Relaxed structures from a DFT study of an O vacancy near the interface of monoclinic HfO2(001) on amorphous SiO2

They can include metastable forms and reference structures, such as a clean host or a free molecule. Learned potentials proposed many of the starting structures, and made any amorphous part.

A periodic cell (Hf50O177Si39, charge +2), relaxed in r2SCAN:
266
Lattice="11.4649 0 0 0.1224 11.5557 0 0 0 26.6217" pbc="T T T"
O 7.861 8.784 0.021
O 10.467 1.799 0.132
O 0.4 4.097 0.111
O 2.883 8.661 0.082
O 3.421 11.354 0.095
O 9.295 5.376 0.173
O 1.196 6.735 0.214
O 6.159 4.2 0.326
O 2.752 2.339 0.51
O 0.57 9.293 0.53
O 7.433 0.205 0.65
O 5.464 7.019 0.679
Hf 5.645 11.413 0.746
Hf 3.566 6.793 0.923
Hf 9.967 9.005 0.94
Hf 0.754 2.227 1.249
Hf 7.772 4.478 1.263
Hf 9.096 0.769 1.427
Hf 4.736 3.214 1.43
Hf 0.158 5.604 1.605
Hf 2.401 10.104 1.558
Hf 6.811 7.965 1.667
O 1.184 0.315 1.781
O 8.293 2.659 1.829
O 3.608 4.926 1.758
O 10.556 7.297 1.925
O 5.848 9.703 1.882
O 5.462 1.436 2.381
O 10.122 10.667 2.389
O 7.723 6.151 2.478
O 0.915 3.762 2.57
O 3.275 8.331 2.559
O 8.6 8.656 2.695
O 10.803 1.736 2.76
O 1.632 6.256 2.842
O 3.871 10.96 2.765
O 6.263 3.995 2.855
O 10.259 5.073 3.139
O 3.543 2.856 3.244
O 8.133 0.541 3.308
O 1.255 9.738 3.28
O 5.853 7.552 3.468
Hf 7.143 2.284 3.714
Hf 2.613 4.611 3.722
Hf 9.467 6.952 3.697
Hf 0.331 11.552 3.669
Hf 4.835 9.334 3.752
Hf 3.97 1.048 4.048
Hf 1.769 7.933 4.141
Hf 8.664 10.282 4.104
Hf 10.854 3.349 4.164
Hf 6.307 5.675 4.187
O 1.936 0.778 4.421
O 8.855 3.028 4.521
O 4.314 5.376 4.5
O 11.21 7.555 4.53
O 6.65 10.005 4.466
O 10.546 10.543 5.049
O 5.862 1.305 5.053
O 1.31 3.632 5.122
O 8.22 5.923 5.116
O 3.647 8.244 5.166
O 11.151 1.468 5.354
O 6.605 3.773 5.411
O 2.06 6.079 5.426
O 8.942 8.38 5.369
O 4.371 10.72 5.353
O 3.596 2.044 5.923
O 10.498 4.408 5.944
O 1.359 8.966 5.925
O 8.281 11.289 5.936
O 5.956 6.6 6.056
Hf 1.593 1.733 6.305
Hf 10.847 8.616 6.342
Hf 6.28 10.958 6.309
Hf 8.484 4.051 6.361
Hf 3.928 6.354 6.393
Hf 9.905 0.409 6.722
Hf 5.32 2.742 6.739
Hf 0.777 5.06 6.801
Hf 7.701 7.345 6.798
Hf 3.109 9.65 6.755
O 8.983 2.235 7.148
O 6.726 9.127 7.125
O 2.15 11.445 7.064
O 4.375 4.532 7.163
O 11.319 6.854 7.236
O 6.218 1.044 7.678
O 1.664 3.347 7.741
O 10.886 10.27 7.652
O 8.58 5.653 7.777
O 4.01 7.956 7.783
O 0.108 1.285 7.975
O 7.027 3.623 8.016
O 9.356 8.19 8.049
O 4.785 10.521 7.952
O 2.449 5.918 8.056
O 8.828 0.075 8.536
O 2.008 9.297 8.518
O 4.289 2.429 8.578
O 11.158 4.701 8.632
O 6.668 7.03 8.694
Hf 7.923 1.87 8.921
Hf 1.104 11.113 8.9
Hf 3.333 4.21 8.992
Hf 5.678 8.809 8.959
Hf 10.244 6.513 9.079
Hf 4.715 0.591 9.315
Hf 0.179 2.889 9.394
Hf 7.12 5.205 9.436
Hf 9.386 9.831 9.37
Hf 2.502 7.558 9.463
O 2.721 0.243 9.719
O 7.404 9.516 9.769
O 9.654 2.434 9.889
O 5.11 4.9 9.878
O 0.536 7.109 9.937
O 11.266 10.126 10.221
O 6.605 0.84 10.278
O 2.05 3.169 10.351
O 8.979 5.375 10.405
O 4.439 7.733 10.416
O 5.15 10.232 10.541
O 0.484 0.998 10.584
O 7.346 3.295 10.558
O 2.835 5.608 10.655
O 9.694 7.911 10.769
O 4.339 1.6 11.134
O 2.122 8.856 11.118
O 8.982 10.956 11.162
O 11.274 3.881 11.276
O 6.74 6.143 11.544
Hf 2.338 1.216 11.579
Hf 9.233 3.634 11.596
Hf 4.738 5.938 11.621
Hf 7.076 10.459 11.632
Hf 0.129 8.267 11.723
Hf 6.154 2.203 11.816
Hf 10.767 11.543 11.845
Hf 3.853 9.484 11.921
Hf 1.587 4.581 12.038
Hf 8.431 7.045 12.404
O 3.027 11.149 12.422
O 5.044 3.873 12.497
O 7.555 8.775 12.451
O 1.475 6.915 12.616
O 11.04 9.85 12.74
O 9.665 1.661 12.806
O 7.223 0.674 12.912
O 2.58 2.91 12.935
O 7.633 3.08 13.082
O 9.376 4.953 13.099
O 4.017 7.76 13.063
O 5.468 10.537 13.116
O 0.697 0.65 13.205
O 10.5 7.094 13.224
O 3.319 5.413 13.283
Si 4.05 3.168 13.592
Si 2.737 6.898 13.608
O 4.796 1.644 13.719
Si 8.28 1.707 13.655
O 0.517 4.792 13.671
Si 10.623 5.586 13.93
Si 5.045 0.065 14.278
O 1.604 9.769 14.307
O 8.084 6.904 14.43
Si 0.82 11.24 14.488
O 4.099 3.729 15.095
O 2.34 7.346 15.145
O 3.946 11.039 15.133
O 10.775 10.979 15.088
O 8.256 1.65 15.287
O 6.158 0.224 15.442
O 10.448 5.356 15.539
Si 1.609 8.75 15.572
O 8.931 9.09 15.675
O 1.5 0.326 15.778
Si 8.283 7.599 15.838
O 11.528 8.615 16.024
Si 10.348 9.755 16.061
Si 6.973 1.335 16.255
Si 2.905 11.064 16.343
O 6.098 2.702 16.526
Si 4.712 3.51 16.549
O 6.834 7.643 16.609
O 2.496 9.515 16.717
O 4.957 5.069 17.135
Si 10.356 5.812 17.064
O 9.153 6.883 17.051
O 3.558 2.891 17.469
O 3.398 0.243 17.641
O 0.299 6.481 17.553
O 10.249 10.34 17.554
O 7.305 0.739 17.725
Si 4.114 6.24 17.742
O 6.504 9.827 17.922
O 4.743 7.647 18.02
Si 6.303 8.258 17.969
O 10.121 4.646 18.218
O 2.708 5.929 18.313
Si 3.111 1.644 18.396
O 1.548 1.756 18.752
Si 7.128 11.076 18.762
Si 1.214 6.389 18.857
Si 10.124 10.606 19.122
O 6.884 7.746 19.426
O 10.806 0.392 19.5
O 8.536 10.712 19.483
O 1.408 7.768 19.619
O 4.055 1.73 19.694
Si 10.766 4.367 19.695
O 0.663 5.237 19.834
O 5.958 11.32 19.846
Si 0.448 1.48 19.913
O 10.806 9.387 19.949
O 7.219 5.179 20.012
O 11.073 2.851 20.08
Si 6.658 6.62 20.519
Si 0.794 8.956 20.524
O 1.874 10.168 20.474
Si 4.873 0.751 20.683
O 9.732 4.886 20.866
O 5.173 6.541 21.135
O 1.254 1.033 21.26
Si 8.212 4.864 21.274
O 5.959 1.638 21.484
Si 2.252 11.256 21.637
O 3.861 11.55 21.582
O 7.736 6.525 21.908
O 5.138 4.035 21.964
O 0.627 8.474 22.057
O 7.699 3.642 22.166
Si 6.225 2.913 22.402
Si 4.861 5.553 22.434
O 3.419 5.71 23.058
O 1.757 10.61 23.053
Si 0.767 9.34 23.425
O 5.949 5.918 23.583
Si 7.253 6.831 23.651
O 6.096 2.39 23.916
O 10.771 9.824 23.887
O 6.903 8.304 24.109
O 10.105 0.694 24.324
O 8.459 6.182 24.425
O 11.101 3.019 24.466
O 1.784 4.411 24.496
O 8.265 10.392 24.453
O 3.536 1.475 24.61
Si 3.221 5.104 24.585
O 1.329 8.408 24.607
O 10.92 5.614 24.715
Si 9.793 10.748 24.776
Si 4.843 2.419 24.941
O 4.298 3.929 24.884
Si 0.326 4.335 25.11
Si 11.042 1.614 25.224
Si 7.198 9.474 25.269
Si 9.688 6.303 25.506
O 1.105 1.112 25.645
O 3.435 6.228 25.655
O 5.892 10.279 25.701
O 10.11 7.787 25.901
Si 2.734 1.128 25.986
Si 1.381 8.221 26.207
O 5.232 1.851 26.414
O 9.95 10.73 26.39

A periodic cell (Hf50O177Si39, charge +1, net moment 1 μB), relaxed in r2SCAN:
266
Lattice="11.4649 0 0 0.1224 11.5557 0 0 0 26.6217" pbc="T T T"
O 10.477 1.827 0.112
O 0.478 4.089 0.061
O 2.87 8.657 0.086
O 7.901 8.82 0.071
O 3.439 11.347 0.083
O 1.163 6.738 0.2
O 6.174 4.189 0.312
O 9.55 5.335 0.429
O 2.77 2.325 0.506
O 0.572 9.311 0.517
O 7.443 0.246 0.62
O 5.444 7.025 0.725
Hf 5.666 11.414 0.689
Hf 3.539 6.791 0.94
Hf 9.975 9.016 0.958
Hf 0.768 2.237 1.226
Hf 7.775 4.485 1.268
Hf 9.112 0.779 1.407
Hf 4.735 3.209 1.392
Hf 2.4 10.108 1.548
Hf 0.109 5.592 1.571
O 3.613 4.913 1.748
Hf 6.807 7.989 1.666
O 1.187 0.321 1.774
O 8.305 2.673 1.824
O 5.845 9.732 1.881
O 10.597 7.345 1.977
O 5.464 1.449 2.357
O 10.124 10.684 2.395
O 0.902 3.778 2.544
O 7.73 6.169 2.469
O 3.28 8.35 2.561
O 10.809 1.745 2.746
O 8.598 8.671 2.71
O 6.285 4.013 2.837
O 1.648 6.27 2.812
O 3.853 10.969 2.775
O 3.538 2.859 3.228
O 10.284 5.101 3.192
O 8.13 0.549 3.287
O 1.246 9.741 3.271
O 5.867 7.576 3.483
Hf 0.208 0.003 3.657
Hf 7.14 2.288 3.696
Hf 2.61 4.623 3.693
Hf 9.477 6.971 3.703
Hf 4.831 9.351 3.747
Hf 3.967 1.058 4.029
Hf 1.766 7.933 4.124
Hf 8.663 10.296 4.098
Hf 10.855 3.354 4.153
Hf 6.309 5.69 4.175
O 1.934 0.785 4.415
O 8.853 3.03 4.511
O 4.314 5.387 4.48
O 11.216 7.561 4.548
O 6.65 10.021 4.462
O 5.86 1.31 5.038
O 10.546 10.55 5.047
O 1.309 3.635 5.104
O 8.216 5.927 5.115
O 3.644 8.247 5.158
O 11.149 1.47 5.346
O 6.599 3.777 5.397
O 2.057 6.08 5.409
O 8.944 8.387 5.372
O 4.37 10.724 5.351
O 3.595 2.047 5.912
O 1.361 8.972 5.919
O 8.279 11.3 5.929
O 10.496 4.391 5.951
O 5.953 6.599 6.053
Hf 1.593 1.735 6.292
Hf 8.48 4.051 6.348
Hf 10.85 8.619 6.34
Hf 6.279 10.96 6.3
Hf 3.923 6.357 6.375
Hf 9.906 0.411 6.713
Hf 5.319 2.744 6.723
Hf 3.108 9.652 6.744
Hf 0.776 5.06 6.784
Hf 7.7 7.346 6.789
O 8.978 2.235 7.139
O 4.371 4.532 7.146
O 6.724 9.127 7.115
O 2.148 11.449 7.058
O 11.309 6.848 7.222
O 10.885 10.274 7.649
O 6.216 1.047 7.664
O 1.664 3.349 7.726
O 8.579 5.652 7.768
O 4.008 7.956 7.773
O 4.784 10.52 7.944
O 0.106 1.284 7.968
O 7.024 3.624 8.003
O 2.445 5.921 8.033
O 9.354 8.191 8.043
O 8.823 0.074 8.525
O 2.01 9.3 8.509
O 4.29 2.428 8.568
O 11.163 4.7 8.625
O 6.669 7.03 8.688
Hf 7.918 1.869 8.909
Hf 5.675 8.806 8.948
Hf 1.102 11.112 8.893
Hf 3.329 4.208 8.971
Hf 10.238 6.508 9.065
Hf 4.71 0.59 9.303
Hf 0.174 2.886 9.383
Hf 7.121 5.202 9.426
Hf 2.499 7.555 9.447
Hf 9.383 9.833 9.36
O 2.718 0.242 9.71
O 7.402 9.514 9.756
O 9.649 2.431 9.877
O 5.114 4.894 9.861
O 0.528 7.123 9.9
O 11.262 10.12 10.212
O 6.601 0.836 10.262
O 2.048 3.159 10.334
O 8.977 5.365 10.393
O 4.435 7.729 10.406
O 7.343 3.291 10.548
O 5.146 10.226 10.526
O 0.481 0.991 10.58
O 2.839 5.593 10.614
O 9.686 7.901 10.758
O 4.337 1.585 11.127
O 2.113 8.857 11.103
O 8.978 10.952 11.15
O 11.268 3.867 11.261
O 6.738 6.14 11.542
Hf 2.335 1.21 11.577
Hf 9.229 3.627 11.588
Hf 4.734 5.926 11.604
Hf 7.069 10.454 11.618
Hf 0.118 8.261 11.696
Hf 6.15 2.196 11.806
Hf 10.765 11.534 11.844
Hf 3.846 9.476 11.908
Hf 1.591 4.569 12.013
Hf 8.43 7.044 12.405
O 7.55 8.772 12.438
O 3.014 11.139 12.412
O 5.042 3.861 12.476
O 1.466 6.858 12.511
O 11.019 9.835 12.725
O 9.661 1.652 12.794
O 7.22 0.665 12.886
O 2.59 2.898 12.926
O 3.979 7.754 13.047
O 7.635 3.07 13.072
O 9.375 4.959 13.084
O 5.447 10.523 13.094
O 0.693 0.643 13.21
O 3.308 5.401 13.239
O 10.51 7.094 13.207
Si 8.275 1.692 13.643
Si 4.059 3.164 13.591
O 0.517 4.774 13.641
Si 2.695 6.877 13.556
O 4.805 1.633 13.716
Si 10.634 5.584 13.909
Si 5.037 0.044 14.267
O 1.569 9.759 14.291
O 8.093 6.923 14.434
Si 0.808 11.234 14.496
O 2.196 7.304 15.046
O 4.139 3.762 15.07
O 10.752 11.002 15.076
O 3.932 11.059 15.136
O 8.246 1.614 15.269
O 6.191 0.13 15.393
O 10.472 5.375 15.512
Si 1.564 8.717 15.542
O 8.911 9.135 15.659
O 1.483 0.269 15.808
Si 8.329 7.619 15.836
O 11.495 8.651 16.046
Si 10.324 9.797 16.073
Si 6.959 1.263 16.226
Si 2.895 10.994 16.351
O 6.039 2.579 16.483
Si 4.669 3.42 16.547
O 6.902 7.648 16.67
O 2.521 9.425 16.663
Si 10.447 5.841 17.041
O 9.264 6.948 17.021
O 3.439 2.691 17.278
O 4.949 4.831 17.317
O 0.436 6.433 17.501
Si 4.149 6.202 17.604
O 10.2 10.385 17.56
O 3.331 0.104 17.705
O 7.296 0.676 17.694
O 6.409 9.807 17.965
Si 6.55 8.237 18.096
O 10.15 4.675 18.161
Si 3.021 1.563 18.346
O 2.845 5.961 18.51
O 5.295 7.064 18.6
O 1.463 1.684 18.716
Si 7.07 11.075 18.779
Si 1.3 6.368 18.865
Si 10.063 10.619 19.14
O 10.705 0.419 19.539
O 8.472 10.695 19.493
O 3.972 1.756 19.628
O 1.355 7.787 19.597
O 7.22 7.91 19.559
Si 10.722 4.413 19.677
O 0.638 5.258 19.828
O 5.905 11.383 19.84
Si 0.374 1.499 19.906
O 10.758 9.4 19.946
Si 6.247 6.696 20.049
O 11.044 2.889 20.051
O 7.116 5.36 20.14
Si 0.747 8.957 20.51
O 1.814 10.186 20.462
Si 4.795 0.816 20.652
O 9.639 4.927 20.763
O 5.189 6.764 21.245
O 1.185 1.053 21.255
O 5.84 1.736 21.448
Si 8.176 5.047 21.383
O 3.671 0.04 21.549
Si 2.191 11.28 21.617
O 5.119 4.176 21.925
O 7.665 3.664 22.073
O 0.594 8.484 22.05
Si 6.188 3.02 22.335
O 8.1 6.341 22.387
Si 4.909 5.688 22.466
O 1.72 10.626 23.042
O 3.45 5.824 23.073
Si 0.749 9.341 23.418
O 5.942 5.932 23.674
Si 7.347 6.696 23.816
O 6.041 2.483 23.857
O 10.762 9.81 23.924
O 7.052 8.233 24.17
O 10.123 0.695 24.321
O 11.17 2.998 24.425
O 1.724 4.581 24.394
O 8.266 10.424 24.484
O 3.521 1.471 24.584
Si 3.201 5.173 24.559
O 1.331 8.411 24.597
O 10.766 5.549 24.722
Si 9.796 10.761 24.791
Si 4.811 2.452 24.896
O 4.196 3.936 24.904
O 8.196 6.057 25.024
Si 0.314 4.354 25.068
Si 11.068 1.616 25.209
Si 7.24 9.435 25.271
O 1.116 1.095 25.659
O 3.425 6.246 25.682
Si 9.666 6.247 25.679
O 5.916 10.226 25.701
Si 2.75 1.119 25.974
O 10.118 7.75 25.964
Si 1.369 8.223 26.197
O 5.226 1.858 26.362
O 9.961 10.756 26.408

A periodic cell (Hf50O177Si39, charge +1, net moment 1 μB), relaxed in r2SCAN:
266
Lattice="11.4649 0 0 0.1224 11.5557 0 0 0 26.6217" pbc="T T T"
O 10.493 1.84 0.106
O 0.52 4.093 0.05
O 2.881 8.659 0.084
O 7.925 8.834 0.084
O 3.455 11.345 0.082
O 1.177 6.74 0.203
O 6.177 4.191 0.306
O 2.785 2.323 0.503
O 9.603 5.324 0.468
O 0.586 9.318 0.517
O 7.454 0.256 0.616
O 5.457 7.032 0.725
Hf 5.677 11.418 0.692
Hf 3.551 6.795 0.943
Hf 9.991 9.023 0.97
Hf 0.783 2.24 1.223
Hf 7.779 4.491 1.26
Hf 9.123 0.788 1.404
Hf 4.741 3.212 1.389
Hf 2.411 10.111 1.548
Hf 0.126 5.592 1.576
O 3.622 4.916 1.747
Hf 6.819 7.995 1.67
O 1.198 0.325 1.773
O 8.314 2.682 1.817
O 5.858 9.738 1.883
O 10.618 7.353 1.986
O 5.473 1.453 2.353
O 10.134 10.691 2.396
O 0.911 3.78 2.542
O 7.743 6.173 2.463
O 3.289 8.356 2.559
O 10.818 1.749 2.742
O 8.611 8.675 2.714
O 6.296 4.019 2.829
O 1.664 6.275 2.816
O 3.863 10.974 2.773
O 3.546 2.862 3.225
O 10.305 5.109 3.205
O 8.138 0.554 3.283
O 1.254 9.745 3.27
O 5.877 7.579 3.482
Hf 0.215 0.006 3.656
Hf 7.146 2.292 3.692
Hf 2.618 4.625 3.695
Hf 9.489 6.974 3.706
Hf 4.837 9.354 3.746
Hf 3.972 1.062 4.027
Hf 1.772 7.937 4.124
Hf 8.668 10.302 4.098
Hf 10.86 3.357 4.153
Hf 6.316 5.693 4.173
O 1.94 0.789 4.412
O 8.857 3.035 4.508
O 4.321 5.39 4.478
O 6.655 10.025 4.46
O 11.225 7.563 4.553
O 5.864 1.314 5.033
O 10.55 10.553 5.045
O 1.313 3.638 5.102
O 8.221 5.93 5.113
O 3.649 8.251 5.156
O 11.153 1.472 5.343
O 4.373 10.727 5.349
O 6.602 3.78 5.393
O 2.062 6.081 5.411
O 8.949 8.389 5.374
O 3.597 2.049 5.91
O 1.363 8.974 5.919
O 8.281 11.303 5.926
O 10.499 4.388 5.954
O 5.957 6.599 6.051
Hf 1.595 1.736 6.291
Hf 8.482 4.053 6.347
Hf 10.853 8.619 6.342
Hf 6.281 10.962 6.298
Hf 3.926 6.358 6.375
Hf 9.908 0.414 6.71
Hf 5.32 2.748 6.721
Hf 3.108 9.655 6.742
Hf 0.777 5.062 6.784
Hf 7.702 7.348 6.788
O 8.975 2.236 7.136
O 4.369 4.533 7.145
O 6.722 9.128 7.111
O 2.145 11.45 7.053
O 11.31 6.85 7.225
O 10.883 10.275 7.647
O 6.213 1.048 7.659
O 1.66 3.349 7.723
O 8.576 5.652 7.766
O 4.005 7.956 7.769
O 4.782 10.521 7.938
O 0.102 1.286 7.965
O 7.021 3.624 8.001
O 2.443 5.92 8.034
O 9.352 8.191 8.042
O 8.819 0.074 8.521
O 2.007 9.299 8.507
O 4.287 2.43 8.563
O 11.159 4.7 8.625
O 6.665 7.03 8.685
Hf 7.913 1.869 8.905
Hf 5.668 8.805 8.943
Hf 1.094 11.11 8.889
Hf 3.322 4.208 8.972
Hf 10.23 6.506 9.066
Hf 4.703 0.59 9.296
Hf 0.166 2.887 9.381
Hf 7.111 5.202 9.426
Hf 2.489 7.553 9.447
Hf 9.377 9.834 9.357
O 2.71 0.244 9.698
O 7.395 9.514 9.749
O 9.641 2.43 9.875
O 5.104 4.895 9.859
O 0.521 7.117 9.904
O 11.255 10.118 10.209
O 6.593 0.834 10.255
O 2.037 3.161 10.33
O 8.967 5.362 10.391
O 4.426 7.728 10.401
O 7.335 3.288 10.545
O 5.136 10.223 10.517
O 0.471 0.988 10.574
O 2.828 5.593 10.618
O 9.678 7.896 10.758
O 4.327 1.583 11.118
O 2.1 8.847 11.103
O 8.968 10.951 11.144
O 11.256 3.866 11.262
O 6.725 6.135 11.538
Hf 2.323 1.205 11.566
Hf 9.218 3.624 11.588
Hf 4.719 5.924 11.608
Hf 7.058 10.451 11.609
Hf 0.107 8.255 11.701
Hf 6.14 2.192 11.799
Hf 10.754 11.531 11.839
Hf 3.838 9.467 11.899
Hf 1.573 4.572 12.018
Hf 8.413 7.04 12.403
O 7.54 8.771 12.429
O 2.999 11.13 12.396
O 5.026 3.854 12.468
O 1.451 6.855 12.525
O 11.003 9.831 12.722
O 9.646 1.648 12.792
O 7.206 0.658 12.879
O 2.568 2.889 12.912
O 3.972 7.741 13.035
O 7.619 3.063 13.071
O 9.354 4.956 13.085
O 5.432 10.51 13.082
O 0.676 0.641 13.204
O 3.293 5.395 13.241
O 10.488 7.09 13.215
Si 8.259 1.684 13.639
Si 4.039 3.146 13.572
O 0.494 4.771 13.647
Si 2.686 6.873 13.565
O 4.79 1.619 13.698
Si 10.611 5.58 13.917
Si 5.016 0.031 14.251
O 1.553 9.768 14.292
O 8.049 6.926 14.426
Si 0.786 11.238 14.494
O 4.094 3.728 15.053
O 2.203 7.32 15.051
O 10.73 10.998 15.075
O 3.906 11.051 15.114
O 8.222 1.601 15.266
O 6.169 0.109 15.378
O 10.431 5.365 15.518
Si 1.552 8.722 15.542
O 8.881 9.126 15.668
O 1.466 0.289 15.798
Si 8.269 7.618 15.833
O 11.474 8.643 16.022
Si 10.302 9.785 16.065
Si 6.93 1.243 16.214
Si 2.876 11.008 16.335
O 6.003 2.557 16.462
Si 4.649 3.425 16.519
O 6.838 7.657 16.662
O 2.486 9.451 16.67
Si 10.38 5.839 17.046
O 9.179 6.922 17.02
O 4.954 4.868 17.221
O 3.428 2.756 17.328
O 0.339 6.485 17.501
O 10.194 10.368 17.557
O 3.347 0.141 17.666
O 7.258 0.657 17.684
O 6.346 9.793 17.988
Si 6.521 8.222 18.103
O 10.115 4.682 18.186
Si 3.017 1.575 18.345
O 2.785 6.093 18.288
Si 4.294 5.623 18.474
O 1.458 1.666 18.712
O 5.34 6.992 18.722
Si 1.267 6.401 18.809
Si 7.042 11.061 18.778
Si 10.047 10.613 19.133
O 10.688 0.416 19.53
O 7.28 7.958 19.543
O 8.455 10.69 19.476
O 3.963 1.758 19.633
O 1.336 7.781 19.609
Si 10.748 4.413 19.678
O 0.69 5.229 19.761
Si 0.366 1.486 19.9
O 5.902 11.392 19.86
O 11.048 2.883 20.042
O 10.746 9.404 19.953
Si 6.365 6.754 20.138
O 7.229 5.416 20.211
Si 0.736 8.96 20.515
O 1.812 10.181 20.466
Si 4.791 0.828 20.663
O 9.727 4.937 20.825
O 1.173 1.046 21.251
O 5.831 1.766 21.446
O 5.344 6.852 21.368
Si 8.264 5.041 21.453
O 3.666 0.051 21.558
Si 2.187 11.279 21.619
O 5.193 4.227 21.927
O 7.72 3.642 22.088
O 0.586 8.488 22.056
Si 6.222 3.034 22.339
Si 4.986 5.72 22.518
O 8.18 6.303 22.494
O 1.721 10.626 23.045
O 3.507 5.853 23.075
Si 0.751 9.342 23.424
O 5.989 5.901 23.761
O 6.054 2.496 23.858
Si 7.385 6.676 23.896
O 10.767 9.812 23.935
O 7.091 8.223 24.199
O 10.138 0.703 24.322
O 11.211 2.998 24.416
O 1.728 4.633 24.357
Si 3.216 5.189 24.55
O 8.275 10.436 24.491
O 3.534 1.466 24.58
O 1.338 8.409 24.598
O 10.758 5.537 24.73
Si 9.807 10.772 24.798
Si 4.819 2.455 24.891
O 4.187 3.932 24.89
Si 0.337 4.362 25.061
O 8.196 6.05 25.135
Si 11.089 1.621 25.206
Si 7.261 9.441 25.286
O 1.131 1.088 25.66
O 3.442 6.247 25.686
Si 9.696 6.241 25.722
O 5.929 10.222 25.708
Si 2.765 1.117 25.972
O 10.143 7.748 25.98
Si 1.38 8.225 26.199
O 5.235 1.861 26.357
O 9.975 10.767 26.414
